Relaxed structures from a DFT study of a Si dangling bond (backed by three N) near the interface of SiO2 on Si3N4 (model 2)

They can include metastable forms and reference structures, such as a clean host or a free molecule. Learned potentials proposed many of the starting structures, and made any amorphous part.

A periodic cell (H33N162O144Si188, net moment 1 μB), relaxed in HSE06:
527
Lattice="11.3 11.3 0 -11.3 11.3 0 -0.2279 0.9257 25.4412" pbc="T T T"
O -1.447 2.13 0.114
O 3.104 3.384 0.135
O -0.801 9.268 0.115
Si 1.523 11.964 0.143
O -1.439 13.439 0.101
O 3.111 14.692 0.138
O -0.814 20.564 0.121
Si -9.789 11.958 0.152
H -4.991 16.321 0.382
H 6.298 16.305 0.385
H -8.875 9.172 0.684
H 2.442 9.181 0.686
N -4.075 5.16 0.763
O -0.632 6.538 0.828
N -4.064 16.471 0.761
O -0.624 17.843 0.832
N 2.084 5.81 0.865
H -3.692 8.98 0.917
H 7.621 8.988 0.93
Si -2.586 12.588 0.9
Si 8.706 12.58 0.913
N 2.09 17.114 0.87
O -8.393 12.228 0.977
O 2.917 12.233 0.97
H 2.614 6.623 1.157
N -4.335 8.271 1.224
N 6.978 8.278 1.233
N 0.336 11.46 1.244
H 2.621 17.926 1.163
Si 0.241 9.711 1.291
N -10.977 11.454 1.252
Si 0.228 21.003 1.297
N -3.956 13.644 1.355
N 7.339 13.636 1.363
N 1.845 9.107 1.5
Si -8.208 13.766 1.477
Si 3.098 13.769 1.478
N 1.83 20.398 1.5
N -1.722 4.22 1.562
N -1.715 15.525 1.56
Si -3.999 6.609 1.662
Si -3.987 17.916 1.667
Si -3.422 3.942 1.801
Si -3.416 15.249 1.797
H -5.636 11.735 1.908
H 5.659 11.729 1.92
N 1.571 2.989 2.221
Si 1.72 4.801 2.209
Si -1.12 5.732 2.172
N 1.578 14.291 2.224
Si 1.726 16.103 2.212
Si -1.112 17.035 2.175
Si -5.289 13.081 2.399
Si 6.009 13.075 2.409
N -5.451 6.651 2.529
N 5.86 6.654 2.533
Si -5.434 8.338 2.545
N -2.08 12.14 2.505
N 9.206 12.127 2.521
N -6.812 14.023 2.486
N 4.491 14.025 2.49
Si 5.878 8.34 2.553
N -2.577 6.498 2.748
N -0.49 9.772 2.825
Si -0.492 11.493 2.77
Si 10.798 11.485 2.778
N -2.567 17.802 2.755
N -0.498 21.065 2.834
N -6.989 8.906 2.929
N 4.323 8.908 2.936
N 0.36 5.537 3.04
Si -8.627 9.31 3.008
Si 2.687 9.316 3.01
N 0.366 16.837 3.043
H 5.354 6.011 3.107
H 5.341 17.31 3.104
H -1.163 9.133 3.215
H -1.161 20.427 3.24
H -8.599 11.67 3.267
H 2.706 11.678 3.277
N -3.815 4.249 3.495
N -3.811 15.556 3.492
N 2.752 4.874 3.576
N 2.758 16.175 3.58
N -8.491 10.848 3.832
N 2.829 10.853 3.835
Si 1.101 2.442 3.892
Si 1.111 13.744 3.895
Si -7.511 14.813 3.932
Si 3.794 14.814 3.937
Si -2.84 12.532 4.003
Si 8.45 12.519 4.024
N -4.506 13.037 3.97
N 6.787 13.031 3.982
N 0.262 0.94 4.118
N -4.839 8.922 4.105
N 6.472 8.92 4.115
N 0.277 12.239 4.113
Si -3.14 5.665 4.17
N 1.962 8.29 4.187
Si -3.134 16.968 4.175
N 1.952 19.581 4.185
H 1.006 8.605 4.339
H 0.993 19.888 4.334
Si 1.211 5.068 4.487
Si 1.216 16.369 4.49
Si -6.499 8.798 4.608
Si 4.812 8.799 4.614
N -8.64 13.699 4.595
N 2.669 13.698 4.601
Si -4.589 14.631 4.721
Si 6.713 14.627 4.731
N 0.34 3.628 4.906
N 0.348 14.928 4.908
N -2.133 2.436 5.071
N -2.118 13.742 5.055
N -6.249 15.055 5.062
N 5.053 15.056 5.071
N -1.737 5.453 5.196
N -4.281 6.418 5.231
N -7.053 7.211 5.19
N 4.25 7.215 5.199
N -2.453 11.265 5.183
N 8.82 11.261 5.222
N -1.731 16.759 5.205
N -4.276 17.718 5.239
Si -3.991 8.125 5.337
Si 7.313 8.125 5.352
Si 2.587 7.419 5.499
N -2.307 8.239 5.523
Si -7.971 11.136 5.463
Si 3.35 11.14 5.467
Si 2.586 18.717 5.498
Si -1.233 3.832 5.618
Si -1.225 15.135 5.618
N -2.312 19.55 5.57
N 1.755 5.914 5.8
Si -10.898 11.572 5.782
Si 0.421 11.568 5.777
N 1.757 17.212 5.806
N -7.059 9.78 5.865
N 4.272 9.793 5.869
N -0.103 9.903 5.923
N -0.12 21.208 5.939
Si -1.846 9.845 5.952
Si 9.435 9.856 6.013
Si -5.77 6.706 6.148
Si 5.532 6.707 6.157
N -7.037 12.403 6.214
N 4.283 12.405 6.226
Si -8.467 13.329 6.246
N -9.342 11.805 6.346
N 1.975 11.802 6.347
Si -2.09 12.562 6.293
Si 9.186 12.563 6.322
Si 2.847 13.328 6.252
N -3.949 15.096 6.269
N 7.347 15.096 6.282
Si -1.74 6.78 6.371
Si -1.738 18.079 6.39
N -5.059 8.227 6.709
N 6.246 8.225 6.723
Si -6.436 15.155 6.817
Si 4.866 15.159 6.826
N -0.546 1.16 6.928
N -0.533 12.455 6.923
N -0.291 7.209 7.146
N 2.056 8.028 7.058
Si 0.511 8.801 7.135
N 2.06 19.328 7.055
Si 0.515 20.1 7.133
Si -5.981 9.579 7.229
Si 5.335 9.583 7.242
N -8.11 14.776 7.156
N 3.191 14.775 7.162
N -0.286 18.506 7.159
Si 1.258 6.457 7.319
N -5.838 16.755 7.303
N 5.46 16.763 7.303
Si 1.265 17.757 7.325
N -1.136 3.814 7.421
Si -4.093 5.184 7.356
N -1.136 15.1 7.421
Si -4.091 16.474 7.355
N -2.509 10.039 7.521
N -5.169 11.061 7.501
N -2.72 6.18 7.647
N 8.79 10.054 7.602
N 6.149 11.064 7.564
N -3.098 12.739 7.644
Si -6.274 12.365 7.724
Si 5.032 12.373 7.744
N 8.203 12.752 7.689
Si -4.003 14.148 7.737
N -2.718 17.467 7.659
N -5.673 13.946 7.824
N 5.626 13.957 7.846
Si 7.296 14.16 7.761
Si -0.468 2.377 8.131
Si -3.608 11.165 8.131
Si -0.466 13.667 8.136
H -2.189 9.373 8.211
Si 7.701 11.186 8.262
H -2.182 20.667 8.267
N 1.129 2.649 8.623
Si 2.363 3.799 8.605
Si -2.028 4.845 8.571
N 0.103 9.513 8.604
H -0.136 10.493 8.568
N 1.128 13.948 8.631
Si 2.363 15.098 8.611
Si -2.029 16.126 8.573
N 0.125 20.812 8.603
H -0.12 21.791 8.571
N 1.813 5.48 8.661
N -6.677 9.362 8.74
N 4.592 9.36 8.726
N -3.597 15.439 8.749
N 1.823 16.782 8.667
N -3.598 4.163 8.758
H -7.149 8.473 8.945
H 4.104 8.479 8.917
N -7.037 12.101 9.288
N 4.24 12.103 9.285
H -3.592 11.004 9.557
N -0.93 1.918 9.816
N -0.931 13.208 9.829
Si 4.475 10.523 9.941
N -1.208 5.253 10.016
N 3.683 7.273 10.047
Si -6.802 10.525 9.958
N -1.205 16.535 10.014
Si 2.197 6.404 10.054
N -8.086 14.726 10.13
N 3.214 14.726 10.136
Si 2.214 17.703 10.061
N 3.701 18.571 10.061
Si 0.032 20.119 10.147
Si 0.728 2.168 10.233
Si 0.015 8.825 10.154
Si 0.727 13.467 10.242
H 4.564 6.838 10.276
H 4.579 18.133 10.3
N 1.35 7.833 10.411
N 1.367 19.132 10.417
H 7.07 8.397 10.542
Si -7.733 13.071 10.518
Si 3.563 13.071 10.522
N -1.549 8.119 10.6
H -4.238 8.417 10.597
N -1.533 19.407 10.578
N -9.353 12.45 10.795
N 1.945 12.451 10.806
N -8.22 10.071 10.931
N 3.069 10.069 10.923
Si -1.664 6.513 11.066
Si 2.885 8.4 11.1
N 0.221 10.179 11.147
N 5.75 10.714 11.116
Si -1.656 17.805 11.053
Si 2.897 19.701 11.11
N 0.229 21.481 11.13
N 0.713 3.523 11.248
N -5.546 10.718 11.156
N -3.446 12.868 11.239
N 7.844 12.873 11.169
N 8.602 10.34 11.325
Si 9.499 13.296 11.347
H 7.234 13.667 11.325
N 0.717 14.821 11.257
Si -3.029 19.961 11.331
Si -3.034 8.662 11.386
N -2.702 10.334 11.445
Si -1.789 13.285 11.376
H -4.051 13.668 11.378
Si 2.294 3.981 11.51
Si -0.597 4.509 11.504
Si -9.589 10.959 11.54
Si 1.708 10.958 11.546
Si 2.297 15.278 11.518
Si -0.595 15.804 11.509
N 2.247 5.626 11.582
O -3.241 6.32 11.609
N 2.256 16.925 11.589
O -3.237 17.611 11.584
Si 7.285 11.348 11.661
Si -4.015 11.353 11.741
Si -1.158 10.633 12.017
Si -1.17 21.94 11.961
N -6.888 12.915 12.102
N 4.423 12.913 12.096
N -1.783 3.502 12.173
N -1.774 14.799 12.188
N -0.579 6.037 12.342
N -0.577 17.337 12.335
O 4.638 5.37 12.402
N -0.852 12.279 12.418
N 10.43 12.282 12.385
O 4.646 16.675 12.421
Si -6.202 11.374 12.592
Si 5.117 11.37 12.567
N 3.244 7.874 12.683
N 3.248 19.173 12.695
Si 3.264 6.194 12.828
Si 3.267 17.493 12.84
O -4.255 15.245 12.93
O 7.049 15.24 12.94
O 2.681 3.398 12.954
O 2.692 14.69 12.958
N -3.128 8.252 13.101
N -3.137 19.563 13.053
Si -3.492 17.888 13.227
Si -3.486 6.579 13.259
N -9.756 11.211 13.284
N 1.562 11.206 13.29
N 6.661 11.388 13.333
H -7.701 8.52 13.382
H 3.601 8.52 13.367
N -4.671 11.402 13.384
Si -5.563 16.065 13.413
Si 5.743 16.06 13.43
Si -2.717 3.901 13.532
O -7.241 10.525 13.472
O 4.083 10.521 13.453
Si -7.376 13.849 13.491
Si 3.936 13.841 13.491
Si -2.724 15.207 13.533
N -1.027 21.446 13.599
N -0.995 10.144 13.657
Si -0.046 11.57 13.812
Si -0.075 22.866 13.782
O -4.918 6.184 13.944
O -4.926 17.497 13.912
Si -0.895 17.589 14.045
N -2.42 5.498 14.115
Si -0.888 6.285 14.057
N -2.431 16.812 14.101
O -6.347 14.886 14.224
O 4.958 14.878 14.233
Si -2.133 20.352 14.228
O 2.894 5.775 14.349
Si -2.12 9.053 14.268
Si -8.413 11.289 14.302
Si 2.913 11.278 14.293
O 2.885 17.07 14.357
O -7.86 12.793 14.605
O 3.464 12.78 14.604
O -1.212 7.756 14.724
O -2.543 14.125 14.732
O 8.779 14.116 14.725
O -1.221 19.066 14.697
O 0.329 5.708 14.944
O 0.316 17.015 14.942
Si -4.373 11.007 15.035
Si 6.939 11.005 14.995
O 0.023 0.868 15.249
O -3.132 9.932 15.234
O 8.17 9.924 15.211
O 0.07 12.193 15.269
Si 1.826 5.574 15.543
Si 1.811 16.869 15.547
O -5.692 10.33 15.709
O 5.621 10.329 15.677
O 2.901 10.534 15.718
O -8.42 10.553 15.732
O 7.16 12.397 15.836
O -4.146 12.398 15.875
O 1.89 4.082 16.17
Si -3.02 13.522 16.167
Si 8.281 13.518 16.156
O 1.864 15.376 16.17
Si -7.054 10.156 16.546
Si 4.271 10.154 16.534
O 2.193 6.677 16.669
O 2.178 17.967 16.678
Si -0.344 0.87 16.828
Si -0.33 12.176 16.841
O -7.263 8.607 16.923
O 4.062 8.611 16.935
O -1.868 12.656 16.926
O 9.42 12.653 16.936
O 7.816 14.815 17.044
O -3.48 14.815 17.061
O -8.257 13.348 17.35
O 3.045 13.356 17.346
O 0.483 2.102 17.436
Si 1.786 3.046 17.402
O -2.297 5.965 17.417
Si 1.784 14.348 17.412
O -2.296 17.267 17.418
O -0.635 8.085 17.54
O 0.045 10.712 17.474
O 0.485 13.399 17.478
O -0.641 19.388 17.539
O 0.041 22.014 17.473
Si 2.966 7.681 17.675
Si 2.954 18.975 17.677
O 4.347 11.094 17.841
Si -3.409 4.877 17.944
O -6.98 11.079 17.865
Si -3.407 16.181 17.952
O -4.898 5.551 18.067
O -4.896 16.854 18.071
Si 0.243 9.272 18.24
Si 0.236 20.574 18.241
Si -1.206 6.773 18.32
O 1.796 8.687 18.305
Si -1.207 18.076 18.321
O 1.787 19.984 18.31
Si -7.541 12.449 18.473
Si 3.772 12.453 18.46
O 3.943 6.775 18.648
O 3.943 18.077 18.646
O 1.763 3.867 18.784
O 0.077 5.878 18.774
O 1.775 15.18 18.787
O 0.077 17.183 18.775
O 4.97 13.361 19.046
O -6.338 13.353 19.055
Si -6.049 17.241 19.176
Si 5.251 17.241 19.173
O -2.826 4.542 19.41
O -2.823 15.853 19.42
Si 0.821 4.779 19.715
O -1.913 7.313 19.682
O -0.44 9.475 19.721
O -8.579 12.117 19.689
O 2.737 12.106 19.676
Si 0.825 16.086 19.717
O -1.913 18.614 19.684
O -0.448 20.778 19.722
O -6.614 15.861 19.814
O 4.686 15.864 19.816
O -2.53 13.415 20.118
O 8.767 13.409 20.123
O -0.388 3.866 20.337
Si -6.352 14.363 20.318
Si 4.95 14.364 20.314
O -0.382 15.169 20.336
Si -1.991 3.637 20.444
O -5.295 6.73 20.382
Si -1.985 14.941 20.445
O -5.3 18.029 20.387
Si -1.428 8.53 20.629
Si -1.43 19.83 20.632
O 1.874 5.428 20.765
O -4.864 11.762 20.794
O 6.431 11.762 20.797
O 1.874 16.738 20.769
Si -3.825 12.992 21.002
Si 7.472 12.99 21.007
O -4.878 14.251 20.998
O 6.42 14.251 21
O -2.766 9.197 21.26
Si -8.357 12.446 21.263
Si 2.946 12.44 21.251
O -7.564 13.887 21.314
O 3.735 13.882 21.305
O -2.771 20.492 21.264
O -0.518 7.97 21.845
O -0.518 19.272 21.848
O -2.422 4.014 21.946
O -7.32 11.35 21.876
O 3.977 11.345 21.876
O -2.414 15.314 21.948
Si -5.394 6.508 21.994
O 1.528 12.394 22.04
Si -5.398 17.804 21.998
Si 2.652 6.03 22.076
Si -5.732 11.329 22.133
Si 5.564 11.326 22.135
O -9.772 12.402 22.057
Si 2.656 17.34 22.076
O 4.277 6.249 22.211
O 2.098 7.542 22.173
O 4.28 17.561 22.207
O 2.1 18.852 22.175
O -5.191 9.865 22.412
O 6.104 9.862 22.413
O -3.138 12.626 22.431
O 8.156 12.624 22.438
Si -3.773 9.114 22.547
Si 7.521 9.11 22.55
O 1.118 9.919 22.579
O -4.674 16.505 22.601
O 6.623 16.508 22.602
O 1.113 21.225 22.578
O -4.422 7.627 22.706
Si 0.812 8.349 22.678
O -4.429 18.925 22.713
Si 0.811 19.655 22.679
Si -10.51 11.401 23.124
Si 0.795 11.399 23.116
Si -3.394 4.432 23.173
Si -3.387 15.735 23.172
O 2.134 5.05 23.254
O 2.144 16.361 23.256
O -0.814 11.542 23.371
O 10.479 11.543 23.378
O -5.424 12.247 23.456
O 5.87 12.244 23.459
O -2.909 9.819 23.756
O 8.384 9.818 23.758
Si -3.961 12.878 23.805
Si 7.331 12.877 23.811
O -4.056 14.473 23.951
O 7.235 14.472 23.952
O -2.415 5.178 24.219
O 0.572 7.969 24.213
O -2.411 16.487 24.216
O 0.577 19.276 24.216
Si -1.94 10.962 24.442
Si 9.351 10.961 24.446
O 1.037 2.833 24.57
Si 1.558 4.379 24.597
O -9.801 11.619 24.576
O 1.508 11.626 24.566
O 1.048 14.141 24.564
Si 1.566 15.687 24.598
N 0.143 5.255 25.086
N -3.048 12.205 25.119
N 8.242 12.201 25.126
N 0.151 16.563 25.085
Si -1.446 4.658 25.434
Si 0.418 6.937 25.414
Si -1.439 15.967 25.43
Si 0.425 18.244 25.417
